Relaxed structures from a DFT study of an O vacancy near the interface of amorphous Al2O3 on amorphous InGa3Zn2O8

They can include metastable forms and reference structures, such as a clean host or a free molecule. Learned potentials proposed many of the starting structures, and made any amorphous part.

A reaction's end (Al52Ga30H2In10O157Zn20, charge +2), relaxed in r2SCAN:
271
Lattice="11 0 0 0 11 0 0 0 25.3497" pbc="T T T"
Ga 8.369 3.918 0.241
O 7.885 9.397 0.216
O 0.298 9.925 0.288
In 2.526 3.918 0.445
Zn 7.583 0.345 0.73
Zn 3.627 0.689 0.711
O 5.596 7.197 0.652
Ga 9.601 9.111 0.931
Ga 5.554 5.247 0.959
Ga 3.465 7.358 0.998
O 8.961 5.482 1.137
O 5.832 3.218 1.214
O 3.698 5.481 1.163
O 1.541 7.743 1.194
In 0.001 6.212 1.268
O 8.986 2.837 1.621
O 3.018 2.31 1.678
Zn 10.929 2.886 1.712
O 3.313 10.097 1.72
O 0.377 1.009 1.78
Zn 1.46 9.713 1.904
O 8.99 10.574 2.135
O 6.276 0.372 2.185
O 0.8 4.475 2.324
O 9.866 7.811 2.321
Ga 6.044 2.114 2.627
Zn 8.302 6.423 2.745
O 6.022 5.536 2.79
O 3.953 7.825 2.778
O 7.254 8.021 3.061
Ga 10.292 0.396 3.161
Zn 8.69 3.702 3.277
Ga 5.634 7.303 3.357
Ga 3.87 9.875 3.441
Ga 2.827 2.031 3.455
In 7.292 10.028 3.465
O 0.377 9.843 3.585
O 4.649 2.57 3.86
Zn 4.767 4.601 3.877
O 0.942 6.733 3.854
O 7.275 2.484 3.954
Ga 10.704 8.089 3.953
O 2.884 0.36 4.116
Ga 1.267 4.832 4.072
O 10.005 1.881 4.272
O 8.728 5.272 4.296
Zn 2.786 7.157 4.3
O 5.43 9.785 4.399
O 1.754 2.963 4.576
O 3.11 5.235 4.675
O 8.653 10.711 4.926
O 2.955 8.928 5.022
Zn 1.607 10.363 5.087
Ga 8.313 1.554 5.211
O 5.184 7.242 5.176
Ga 5.491 2.486 5.553
O 5.899 4.296 5.606
O 10.024 8.022 5.624
Zn 10.714 2.92 5.826
O 0.517 4.715 5.817
Ga 4.62 8.873 5.962
O 6.659 1.195 6.133
In 7.806 5.026 6.189
Zn 4.793 5.864 6.394
O 8.763 2.898 6.505
In 2.442 3.885 6.509
Zn 10.732 6.344 6.56
O 0.544 10.336 6.64
O 4.045 2.46 6.724
In 9.098 9.594 6.674
O 4.521 10.472 6.982
O 7.062 9.187 7.18
O 0.951 2.455 7.406
O 1.342 7.07 7.4
Ga 6.299 10.84 7.366
O 9.175 5.782 7.487
Zn 1.576 0.603 7.648
O 3.635 5.101 7.747
O 6.303 6.015 7.651
Ga 0.857 8.765 7.68
O 4.197 8.064 7.765
O 8.798 0.269 8.096
Ga 4.43 1.94 8.436
O 10.128 8.849 8.401
In 7.999 2.247 8.456
Zn 2.866 6.737 8.646
O 6.103 1.179 8.702
In 6.151 7.847 8.729
Ga 3.844 9.803 8.653
O 2.009 9.563 8.826
O 3.119 0.771 8.868
Ga 5.41 4.844 8.928
Ga 0.331 2.717 9.145
O 7.093 4.007 9.108
Zn 8.737 5.133 9.218
O 9.636 3.256 9.546
O 5.449 9.705 9.629
O 0.179 0.913 9.744
O 4.469 3.303 9.667
O 1.543 3.935 9.816
Ga 9.505 7.93 9.827
Ga 9.532 10.988 9.796
O 7.758 7.445 9.946
O 4.842 6.314 9.955
Zn 1.837 0.045 10.276
O 9.979 6.255 10.408
Zn 6.277 0.237 10.53
O 2.04 6.971 10.526
O 8.171 1.052 10.606
Ga 3.025 3.323 10.787
O 9.788 9.495 10.929
In 0.724 5.433 11.102
O 2.912 9.825 11.263
O 2.394 1.714 11.481
In 9.158 2.674 11.636
Zn 7.852 6.426 11.625
Ga 4.407 6.345 11.736
Ga 2.139 8.301 11.811
O 5.266 0.957 12.034
O 8.149 4.538 12.048
O 3.399 4.7 11.992
O 10.962 3.635 12.177
O 6.062 6.841 12.427
Zn 3.604 0.134 12.477
O 10.235 1.14 12.792
Ga 1.053 1.464 12.782
Ga 9.83 9.116 12.754
O 3.482 7.529 12.889
O 8.471 7.863 12.943
O 0.596 8.365 12.954
O 0.88 5.739 13.207
Ga 6.094 1.803 13.375
O 1.926 0.003 13.538
O 5.661 3.613 13.455
Al 7.309 4.186 13.509
Ga 6.709 8.256 13.488
O 7.925 2.35 13.627
Zn 3.797 4.032 13.73
H 9.652 4.702 13.686
Al 0.587 4.127 13.783
O 6.556 10.056 13.753
O 1.663 2.744 13.937
Al 0.735 7.118 14.246
O 9.686 10.07 14.33
H 9.737 4.619 14.437
Ga 9.344 0.986 14.487
O 7.426 5.544 14.65
Al 3.753 7.569 14.685
O 4.166 5.738 14.92
O 5.519 1.371 15.123
O 5.762 7.625 15.061
O 3.411 9.326 15.116
O 10.278 7.251 15.221
Al 2.008 10.473 15.201
O 2.12 6.96 15.288
Al 6.467 10.832 15.301
O 10.396 2.231 15.535
O 3.34 3.47 15.613
O 0.979 4.415 15.573
Al 5.832 5.815 15.565
Al 8.67 6.509 15.688
Al 1.644 2.641 15.788
Al 2.598 5.279 15.843
Al 9.933 8.994 15.76
O 8.07 0.382 15.872
O 8.271 8.262 16.05
O 2.216 0.999 16.084
O 0.621 9.658 16.057
Al 4.831 2.692 16.204
O 5.823 4.162 16.417
O 5.775 9.808 16.515
Al 9.623 3.344 16.648
O 9.005 4.997 16.6
Al 6.595 8.223 16.764
Al 4.117 9.347 16.771
O 7.963 2.76 17.038
O 6.875 6.352 17.059
O 4.268 7.651 17.122
Al 7.328 4.415 17.327
Al 7.973 1.081 17.529
O 2.736 5.353 17.595
O 2.889 10.183 17.586
O 4.366 1.925 17.688
O 1.531 2.701 17.75
Al 1.144 9.589 17.816
Al 2.728 0.995 17.94
Al 3.042 7.013 18.201
O 1.531 7.901 18.209
O 10.16 3.351 18.316
O 10.367 9.073 18.289
O 6.573 0.504 18.378
O 9.479 0.758 18.416
Al 1.511 4.394 18.471
O 6.971 8.487 18.487
O 1.008 0.267 18.594
O 0.238 5.593 18.575
Al 10.996 1.817 18.656
Al 7.394 6.792 18.932
O 7.642 4.775 19.032
O 9.15 6.766 18.993
Al 10.903 7.362 18.961
Al 9.588 4.969 19.088
Al 5.214 1.49 19.246
Al 9.597 10.24 19.396
Al 6.467 9.955 19.524
O 4.76 9.32 19.588
O 3.455 0.892 19.687
O 3.581 6.771 19.835
O 6.079 2.867 20.132
O 6.076 6.399 20.062
O 2.088 4.257 20.158
O 8.101 10.151 20.246
O 0.618 1.943 20.304
Al 1.133 0.174 20.516
Al 6.229 4.661 20.554
Al 5.013 7.812 20.61
O 2.17 9.714 20.572
O 5.772 0.419 20.666
O 0.323 7.409 20.684
Al 3.868 10.405 20.714
O 9.918 4.677 20.777
O 10.561 10.4 20.822
Al 3.101 5.523 20.954
Al 1.466 3.038 21.329
O 4.514 4.573 21.425
O 6.407 8.682 21.393
Al 6.682 1.763 21.508
Al 1.828 8.16 21.562
Al 0.192 5.81 21.658
O 3.723 8.281 21.864
Al 7.753 9.615 21.907
O 8.358 2.35 21.97
O 7.29 4.884 22.031
O 1.955 6.292 22.029
Al 8.938 4.179 22.188
O 1.156 0.423 22.301
O 2.833 2.438 22.296
O 0.61 4.034 22.456
O 4.015 10.919 22.511
Al 10.747 10.219 22.631
Al 4.267 3.376 22.707
O 9.22 9.073 22.732
O 7.221 0.137 22.842
O 9.901 6.033 22.846
O 5.743 2.433 22.866
O 0.922 8.847 23.046
Al 2.614 0.824 23.098
O 5.106 6.44 23.293
Al 6.664 5.792 23.438
Al 8.576 1.414 23.491
Al 4.305 7.947 23.478
Al 5.488 10.844 23.535
Al 9.349 7.494 23.58
O 10.065 0.511 23.89
O 9.346 3.719 23.946
O 7.662 7.146 24.016
Al 0.107 3.998 24.112
O 5.526 9.158 24.073
O 4.146 3.514 24.454
O 2.987 8.048 24.634
O 2.18 0.57 24.741
Al 5.788 2.606 24.798
O 6.71 4.609 24.815
Al 1.153 8.412 24.798
O 5.192 0.878 24.924
O 7.601 1.935 24.885
O 0.986 5.203 25.023
O 10.363 7.734 25.01
O 0.591 2.624 25.109
Al 6.678 8.225 25.062
Al 0.475 0.78 25.267

A reaction's end (Al52Ga30H2In10O157Zn20, charge +2), relaxed in HSE06:
271
Lattice="11 0 0 0 11 0 0 0 25.3497" pbc="T T T"
Ga 8.366 3.943 0.223
O 7.866 9.372 0.215
O 0.275 9.908 0.274
In 2.538 3.907 0.391
Zn 7.511 0.305 0.704
Zn 3.586 0.7 0.677
O 5.602 7.192 0.66
Ga 5.545 5.242 0.941
Ga 9.582 9.098 0.919
Ga 3.452 7.34 0.969
O 3.69 5.47 1.117
O 8.941 5.502 1.136
O 5.804 3.199 1.198
In 10.975 6.202 1.23
O 1.523 7.722 1.167
O 8.984 2.871 1.599
Zn 10.935 2.901 1.648
O 0.345 1.013 1.724
O 2.974 2.327 1.672
O 3.285 10.138 1.744
Zn 1.448 9.691 1.872
O 8.971 10.55 2.148
O 6.275 0.376 2.212
O 9.873 7.81 2.318
O 0.724 4.505 2.352
Ga 6.044 2.122 2.626
Zn 8.3 6.441 2.75
O 3.942 7.832 2.738
O 5.992 5.535 2.776
Ga 10.287 0.412 3.105
O 7.242 8.026 3.089
Zn 8.676 3.711 3.259
Ga 5.615 7.307 3.316
Ga 3.867 9.92 3.447
Ga 2.823 2.058 3.455
In 7.288 10.027 3.476
O 0.367 9.863 3.566
O 4.649 2.585 3.865
Zn 4.764 4.616 3.896
O 0.942 6.761 3.904
Ga 10.703 8.112 3.947
O 7.273 2.491 3.953
O 2.894 0.4 4.139
Ga 1.249 4.856 4.078
O 10.001 1.84 4.279
O 8.698 5.272 4.299
Zn 2.8 7.167 4.266
O 5.421 9.796 4.406
O 1.751 2.984 4.586
O 3.096 5.24 4.682
O 2.954 8.945 4.996
O 8.577 10.711 4.991
O 5.141 7.246 5.142
Zn 1.595 10.365 5.052
Ga 8.302 1.561 5.206
Ga 5.461 2.505 5.57
O 5.891 4.306 5.633
O 10.047 8.086 5.634
Zn 10.722 2.922 5.824
O 0.516 4.728 5.827
Ga 4.599 8.874 5.946
O 6.645 1.245 6.173
In 7.806 5.01 6.182
Zn 4.806 5.902 6.416
O 8.771 2.891 6.504
In 2.437 3.92 6.51
Zn 10.742 6.383 6.55
In 9.088 9.612 6.712
O 0.65 10.376 6.682
O 4.026 2.473 6.758
O 4.511 10.459 6.993
O 7.072 9.22 7.233
Ga 6.277 10.855 7.354
O 0.946 2.504 7.452
O 9.167 5.804 7.46
O 1.324 7.095 7.457
Zn 1.647 0.694 7.616
O 6.308 6.046 7.673
Ga 0.898 8.811 7.705
O 3.637 5.116 7.762
O 4.218 8.054 7.761
O 8.83 0.276 8.178
O 10.161 8.876 8.401
Ga 4.435 1.944 8.466
In 7.997 2.224 8.45
O 6.096 1.157 8.73
Zn 2.848 6.744 8.669
In 6.17 7.862 8.747
Ga 3.86 9.78 8.664
O 3.127 0.758 8.884
Ga 5.409 4.858 8.926
O 2.056 9.482 8.922
O 7.079 3.99 9.028
Zn 8.782 5.066 9.148
Ga 0.308 2.716 9.201
O 9.598 3.237 9.563
O 4.452 3.317 9.683
O 5.434 9.684 9.671
O 0.19 0.927 9.828
Ga 9.535 7.979 9.816
Ga 9.54 0.03 9.896
O 1.507 3.944 9.873
O 4.884 6.314 10.002
O 7.785 7.522 9.975
Zn 1.852 0.011 10.294
O 9.998 6.285 10.433
Zn 6.269 0.226 10.573
O 8.167 1.065 10.694
O 2.117 6.882 10.667
Ga 3 3.314 10.795
O 9.805 9.492 10.994
In 0.709 5.395 11.226
O 2.902 9.808 11.345
O 2.402 1.723 11.522
Zn 8.196 6.425 11.541
In 9.078 2.692 11.739
Ga 4.305 6.294 11.73
Ga 2.178 8.277 11.904
O 8.019 4.536 12.049
O 3.347 4.664 12.029
O 5.279 0.977 12.084
O 10.884 3.588 12.153
Zn 3.61 0.144 12.509
O 6.068 6.502 12.571
Ga 1.052 1.506 12.811
Ga 9.851 9.062 12.827
O 10.252 1.118 12.922
O 3.539 7.483 12.96
O 8.471 7.794 12.96
O 0.607 8.287 12.992
Al 6.806 4.983 13.191
O 0.629 5.643 13.335
Ga 6.045 1.919 13.391
O 5.641 3.701 13.458
O 1.929 0.037 13.555
O 7.926 2.05 13.648
Ga 6.744 8.142 13.603
Zn 3.718 4.038 13.781
O 6.564 9.939 13.775
Al 0.214 4.043 13.901
O 1.497 2.809 14.004
H 8.005 2.743 14.321
Al 0.681 7.064 14.307
O 9.746 9.922 14.447
H 9.673 3.905 14.582
Ga 9.577 0.782 14.664
O 7.387 5.609 14.746
Al 3.739 7.489 14.805
O 4.159 5.672 15.028
O 5.542 1.386 15.118
O 5.729 7.586 15.111
O 3.401 9.272 15.115
Al 2.049 10.449 15.187
O 2.085 6.826 15.285
O 10.298 7.238 15.344
Al 6.494 10.815 15.28
O 3.28 3.43 15.618
Al 5.791 5.792 15.749
Al 8.691 6.493 15.711
O 10.62 1.914 15.826
Al 1.558 2.503 15.829
O 0.806 4.28 15.82
O 8.104 0.338 15.88
Al 2.516 5.167 15.91
Al 9.983 8.937 15.998
O 2.351 0.945 16.064
O 8.256 8.222 16.056
O 0.703 9.636 16.053
Al 4.805 2.681 16.219
Al 9.928 3.529 16.433
O 5.858 4.1 16.488
O 5.773 9.797 16.506
O 9.041 5.105 16.754
Al 6.622 8.226 16.772
Al 4.119 9.32 16.763
O 8.2 2.804 16.876
O 4.135 7.602 17.052
O 6.793 6.364 17.155
Al 7.43 4.348 17.311
Al 8.046 1.159 17.474
O 2.634 5.298 17.639
O 2.94 10.166 17.628
O 4.393 1.912 17.696
O 1.623 2.578 17.776
Al 1.204 9.599 17.788
Al 2.77 0.993 17.943
O 10.268 9.088 18.086
O 10.386 3.444 18.217
Al 2.949 6.966 18.192
O 1.479 7.927 18.238
O 6.634 0.579 18.337
O 9.482 0.796 18.436
Al 1.315 4.317 18.431
O 6.945 8.502 18.486
O 0.998 0.209 18.577
Al 0.025 1.791 18.563
O 0.203 5.679 18.59
Al 7.353 6.792 18.932
O 7.65 4.729 19.026
Al 9.56 5.015 19.021
O 9.098 6.816 19.042
Al 10.849 7.39 18.965
Al 5.239 1.501 19.235
Al 9.576 10.245 19.333
Al 6.472 9.999 19.468
O 4.781 9.324 19.591
O 3.482 0.888 19.683
O 3.566 6.763 19.801
O 6.074 2.868 20.139
O 1.995 4.238 20.117
O 6.06 6.382 20.067
O 8.096 10.116 20.214
O 0.588 1.9 20.254
Al 1.105 0.144 20.478
Al 6.219 4.651 20.547
O 5.809 0.418 20.63
Al 5.008 7.806 20.602
O 2.176 9.709 20.569
O 9.888 4.677 20.72
O 0.284 7.451 20.678
Al 3.861 10.403 20.686
O 10.559 10.319 20.756
Al 3.054 5.485 20.878
Al 1.412 3.012 21.285
O 4.472 4.558 21.397
O 6.387 8.638 21.438
Al 6.685 1.765 21.496
Al 1.816 8.143 21.538
Al 0.157 5.805 21.587
O 3.705 8.242 21.851
Al 7.732 9.591 21.875
O 8.351 2.343 21.974
O 7.274 4.866 22.027
O 1.916 6.266 21.96
Al 8.943 4.189 22.164
O 1.114 0.399 22.263
O 2.787 2.426 22.268
O 0.545 4.001 22.414
O 4.006 10.918 22.479
Al 10.727 10.183 22.585
Al 4.239 3.348 22.668
O 9.202 9.06 22.706
O 7.209 0.116 22.822
O 5.719 2.408 22.847
O 9.883 6.024 22.798
Al 2.58 0.802 23.048
O 0.909 8.83 23.028
O 5.095 6.424 23.333
Al 6.653 5.778 23.428
Al 8.55 1.379 23.474
Al 9.339 7.479 23.546
Al 4.296 7.934 23.461
Al 5.474 10.833 23.51
O 10.046 0.484 23.859
O 9.328 3.747 23.942
O 7.658 7.128 24.001
Al 0.09 3.981 24.078
O 5.502 9.152 24.071
O 4.131 3.479 24.418
O 2.975 8.043 24.621
O 2.156 0.549 24.696
Al 5.779 2.584 24.777
O 6.699 4.601 24.815
Al 1.135 8.402 24.775
O 5.184 0.854 24.914
O 7.587 1.905 24.869
O 0.972 5.162 25.018
O 10.347 7.719 24.985
Al 6.662 8.204 25.034
O 0.579 2.605 25.063
Al 0.449 0.762 25.217

A reaction's end (Al52Ga30H2In10O157Zn20, charge +2), relaxed in HSE06:
271
Lattice="11 0 0 0 11 0 0 0 25.3497" pbc="T T T"
Ga 8.371 3.958 0.229
O 7.884 9.387 0.21
O 0.29 9.928 0.276
In 2.541 3.923 0.407
O 5.594 7.201 0.605
Zn 7.552 0.325 0.709
Zn 3.605 0.709 0.699
Ga 5.554 5.258 0.939
Ga 9.599 9.112 0.921
Ga 3.471 7.36 0.964
O 3.7 5.488 1.114
O 8.961 5.517 1.119
O 5.834 3.222 1.201
In 10.998 6.221 1.241
O 1.544 7.742 1.164
O 8.989 2.885 1.604
O 0.356 1.025 1.749
O 2.998 2.34 1.67
Zn 10.938 2.909 1.67
O 3.304 10.127 1.728
Zn 1.459 9.716 1.88
O 8.991 10.57 2.132
O 6.291 0.39 2.196
O 0.757 4.51 2.336
O 9.887 7.822 2.312
Ga 6.064 2.132 2.622
Zn 8.315 6.442 2.745
O 3.969 7.836 2.733
O 6.011 5.557 2.763
O 7.257 8.038 3.042
Ga 10.292 0.417 3.134
Zn 8.692 3.707 3.279
Ga 5.639 7.323 3.33
Ga 3.885 9.912 3.433
Ga 2.846 2.064 3.452
In 7.303 10.036 3.454
O 0.385 9.874 3.573
O 4.668 2.594 3.85
Zn 4.787 4.624 3.884
O 0.962 6.767 3.866
Ga 10.725 8.118 3.936
O 7.285 2.492 3.955
O 2.916 0.399 4.113
Ga 1.274 4.862 4.064
O 10.005 1.874 4.28
O 8.705 5.281 4.298
Zn 2.814 7.174 4.254
O 5.445 9.78 4.377
O 1.772 2.995 4.569
O 3.118 5.253 4.666
O 8.623 10.72 4.936
O 2.979 8.947 4.983
O 5.179 7.246 5.146
Zn 1.635 10.382 5.061
Ga 8.312 1.563 5.219
Ga 5.488 2.503 5.553
O 5.905 4.308 5.611
O 10.031 8.057 5.599
Zn 10.704 2.956 5.832
O 0.525 4.742 5.799
Ga 4.63 8.877 5.935
O 6.652 1.217 6.138
In 7.807 5.021 6.185
Zn 4.804 5.892 6.401
O 8.76 2.903 6.516
In 2.446 3.91 6.491
Zn 10.74 6.38 6.536
O 4.046 2.484 6.723
In 9.088 9.597 6.657
O 0.638 10.354 6.653
O 4.537 10.461 6.966
O 7.072 9.201 7.19
O 0.946 2.535 7.425
O 1.327 7.089 7.435
Ga 6.303 10.85 7.356
O 9.177 5.801 7.464
Zn 1.524 0.681 7.682
O 3.633 5.114 7.744
O 6.308 6.031 7.657
O 4.217 8.057 7.738
Ga 0.906 8.804 7.691
O 8.818 0.271 8.075
O 10.156 8.872 8.35
Ga 4.424 1.933 8.426
In 7.997 2.22 8.479
Zn 2.859 6.749 8.646
Ga 3.858 9.797 8.628
O 6.091 1.167 8.704
In 6.156 7.86 8.72
O 3.119 0.748 8.836
Ga 5.407 4.848 8.917
O 2.058 9.47 8.916
O 7.081 3.993 9.052
Ga 0.311 2.734 9.173
Zn 8.775 5.062 9.152
O 0.232 0.888 9.637
O 9.617 3.245 9.582
O 4.441 3.304 9.647
O 5.44 9.701 9.631
Ga 9.518 7.961 9.748
Ga 9.564 0.012 9.78
O 1.511 3.927 9.889
O 7.773 7.505 9.929
O 4.88 6.311 9.977
Zn 1.893 0.034 10.291
O 9.99 6.293 10.403
Zn 6.265 0.249 10.563
O 8.193 1.059 10.558
O 2.128 6.886 10.628
Ga 3.016 3.286 10.794
O 9.809 9.489 10.891
In 0.701 5.412 11.168
O 2.913 9.82 11.346
O 2.408 1.683 11.489
Zn 8.158 6.434 11.511
In 9.086 2.643 11.746
Ga 4.298 6.279 11.705
Ga 2.165 8.285 11.858
O 3.39 4.635 12.016
O 5.313 0.994 12.095
O 8.06 4.561 12.068
O 10.835 3.678 12.219
Zn 3.702 0.085 12.548
O 6.053 6.487 12.548
O 10.352 1.06 12.741
Ga 9.833 9.097 12.708
Ga 1.13 1.395 12.834
O 3.546 7.514 12.907
O 8.442 7.84 12.884
O 0.583 8.311 12.948
Al 6.807 4.965 13.182
O 0.854 5.692 13.255
Ga 6.191 1.908 13.396
O 8.011 1.921 13.486
O 5.673 3.675 13.466
Ga 6.723 8.13 13.569
O 2.024 10.987 13.616
H 9.502 4.598 13.737
Zn 3.761 3.962 13.763
Al 0.483 4.084 13.83
O 6.485 9.916 13.763
O 1.648 2.76 13.936
Al 0.699 7.082 14.268
O 9.662 10.014 14.284
Ga 9.328 0.919 14.415
H 9.643 4.613 14.483
O 7.344 5.674 14.712
Al 3.742 7.537 14.718
O 4.146 5.709 14.972
O 5.548 1.387 15.115
O 5.705 7.612 15.105
O 10.235 7.227 15.227
O 3.396 9.275 15.155
O 2.097 6.932 15.288
Al 2.019 10.442 15.273
Al 6.453 10.8 15.263
O 10.361 2.222 15.473
O 3.332 3.436 15.638
O 0.954 4.384 15.606
Al 5.771 5.83 15.719
Al 8.627 6.489 15.748
Al 9.902 8.979 15.727
Al 1.631 2.63 15.8
O 8.064 0.287 15.883
Al 2.568 5.255 15.858
O 2.181 0.992 16.114
O 8.251 8.256 16.054
O 0.578 9.64 16.068
Al 4.834 2.666 16.229
O 5.787 4.162 16.505
O 5.754 9.807 16.522
Al 9.584 3.295 16.618
O 8.954 4.954 16.611
Al 6.6 8.249 16.798
Al 4.111 9.311 16.8
O 7.936 2.702 17.031
O 6.867 6.37 17.12
O 4.254 7.613 17.151
Al 7.322 4.35 17.357
Al 7.955 1.018 17.514
O 2.712 5.334 17.607
O 2.847 10.156 17.557
O 4.351 1.884 17.699
O 1.513 2.685 17.767
Al 1.107 9.563 17.831
Al 2.708 0.972 17.951
Al 3.015 6.987 18.217
O 1.51 7.876 18.215
O 10.134 3.326 18.29
O 10.36 9.05 18.335
O 6.564 0.48 18.404
O 9.471 0.737 18.406
Al 1.49 4.372 18.478
O 6.974 8.487 18.515
O 0.992 0.249 18.6
O 0.221 5.569 18.588
Al 10.979 1.803 18.652
Al 7.382 6.78 18.94
O 9.136 6.734 18.981
Al 10.883 7.339 18.972
O 7.628 4.74 19.052
Al 9.574 4.94 19.082
Al 5.202 1.45 19.254
Al 9.591 10.239 19.406
O 4.74 9.307 19.572
Al 6.457 9.938 19.567
O 3.438 0.85 19.692
O 3.577 6.754 19.843
O 6.058 2.845 20.137
O 6.073 6.385 20.074
O 2.081 4.25 20.163
O 0.609 1.937 20.297
O 8.102 10.166 20.259
Al 1.124 0.167 20.51
Al 6.224 4.641 20.551
Al 5.008 7.8 20.598
O 2.138 9.691 20.564
O 5.761 0.402 20.685
O 0.309 7.385 20.69
Al 3.838 10.357 20.723
O 9.905 4.661 20.776
O 10.551 10.409 20.83
Al 3.098 5.508 20.96
Al 1.459 3.026 21.323
O 6.402 8.706 21.349
O 4.509 4.555 21.428
Al 6.679 1.749 21.499
Al 1.809 8.146 21.556
Al 0.188 5.791 21.651
O 3.717 8.309 21.843
Al 7.75 9.618 21.907
O 8.347 2.345 21.969
O 7.279 4.871 22.03
O 1.954 6.29 22.025
Al 8.924 4.167 22.182
O 1.149 0.418 22.293
O 2.824 2.43 22.293
O 0.61 4.032 22.444
O 3.998 10.912 22.51
Al 10.74 10.219 22.626
Al 4.27 3.347 22.693
O 9.215 9.071 22.726
O 7.223 0.133 22.842
O 9.908 6.025 22.845
O 5.737 2.398 22.864
O 0.911 8.844 23.037
Al 2.603 0.818 23.088
O 5.113 6.475 23.237
Al 6.655 5.801 23.419
Al 8.564 1.41 23.485
Al 4.307 7.974 23.455
Al 5.482 10.866 23.514
Al 9.356 7.491 23.565
O 10.057 0.511 23.879
O 9.34 3.723 23.938
O 7.663 7.152 23.983
O 5.537 9.174 24.041
Al 0.099 4.001 24.095
O 4.154 3.503 24.435
O 2.992 8.067 24.614
O 2.166 0.573 24.729
Al 5.791 2.594 24.794
O 6.708 4.629 24.806
Al 1.15 8.42 24.785
O 5.188 0.871 24.925
O 7.596 1.926 24.878
O 0.985 5.185 25.023
O 10.362 7.739 24.997
Al 6.679 8.228 25.027
O 0.588 2.626 25.081
Al 0.461 0.785 25.246
